Relaxed crystal structures

EuBi2O4Br (P4/mmm), relaxed in r2SCAN:
{"group": "P4/mmm", "cell": {"a": 3.911, "c": 9.299}, "sites": [["Eu", "1a", 0, 0, 0], ["Bi", "2h", 0.5, 0.5, 0.2702], ["O", "4i", 0, 0.5, 0.1534], ["Br", "1b", 0, 0, 0.5]]}

KPt2Si (P4/mmm), no spin, relaxed in r2SCAN:
{"group": "P4/mmm", "cell": {"a": 4.102, "c": 10.502}, "sites": [["K", "1a", 0, 0, 0], ["Si", "2h", 0.5, 0.5, 0.3633], ["Pt", "4i", 0, 0.5, 0.2601], ["K", "1b", 0, 0, 0.5]]}

KCaPt4Si2 (P4/mmm), relaxed in r2SCAN:
{"group": "P4/mmm", "cell": {"a": 3.991, "c": 11.25}, "sites": [["Ca", "1a", 0, 0, 0], ["Si", "2h", 0.5, 0.5, 0.3108], ["Pt", "4i", 0, 0.5, 0.2039], ["K", "1b", 0, 0, 0.5]]}

KNaPt4Si2 (P4/mmm), no spin, relaxed in r2SCAN:
{"group": "P4/mmm", "cell": {"a": 4.095, "c": 9.603}, "sites": [["Na", "1a", 0, 0, 0], ["Si", "2h", 0.5, 0.5, 0.3504], ["Pt", "4i", 0, 0.5, 0.2367], ["K", "1b", 0, 0, 0.5]]}

Bi2ScO4Br (P4/mmm), relaxed in r2SCAN:
{"group": "P4/mmm", "cell": {"a": 3.782, "c": 9.208}, "sites": [["Sc", "1a", 0, 0, 0], ["Bi", "2h", 0.5, 0.5, 0.2624], ["O", "4i", 0, 0.5, 0.1384], ["Br", "1b", 0, 0, 0.5]]}

Ir2As (Fm-3m), no spin, relaxed in r2SCAN:
{"group": "Fm-3m", "cell": {"a": 5.728}, "sites": [["As", "4a", 0, 0, 0], ["Ir", "8c", 0.25, 0.25, 0.25]]}

KMgHg6 (P4/mmm), relaxed in r2SCAN:
{"group": "P4/mmm", "cell": {"a": 4.656, "c": 10.24}, "sites": [["Mg", "1a", 0, 0, 0], ["Hg", "2h", 0.5, 0.5, 0.3579], ["Hg", "4i", 0, 0.5, 0.167], ["K", "1b", 0, 0, 0.5]]}

CaBi2O4Br (P4/mmm), relaxed in r2SCAN:
{"group": "P4/mmm", "cell": {"a": 3.888, "c": 9.318}, "sites": [["Ca", "1a", 0, 0, 0], ["Bi", "2h", 0.5, 0.5, 0.2626], ["O", "4i", 0, 0.5, 0.1547], ["Br", "1b", 0, 0, 0.5]]}

Bi2ScO4Cl (P4/mmm), no spin, relaxed in r2SCAN:
{"group": "P4/mmm", "cell": {"a": 3.765, "c": 8.899}, "sites": [["Sc", "1a", 0, 0, 0], ["Bi", "2h", 0.5, 0.5, 0.2722], ["O", "4i", 0, 0.5, 0.1434], ["Cl", "1b", 0, 0, 0.5]]}

CaPt4Si3 (P4/mmm), relaxed in r2SCAN:
{"group": "P4/mmm", "cell": {"a": 4.124, "c": 7.79}, "sites": [["Si", "1a", 0, 0, 0], ["Si", "2h", 0.5, 0.5, 0.3451], ["Pt", "4i", 0, 0.5, 0.1842], ["Ca", "1b", 0, 0, 0.5]]}
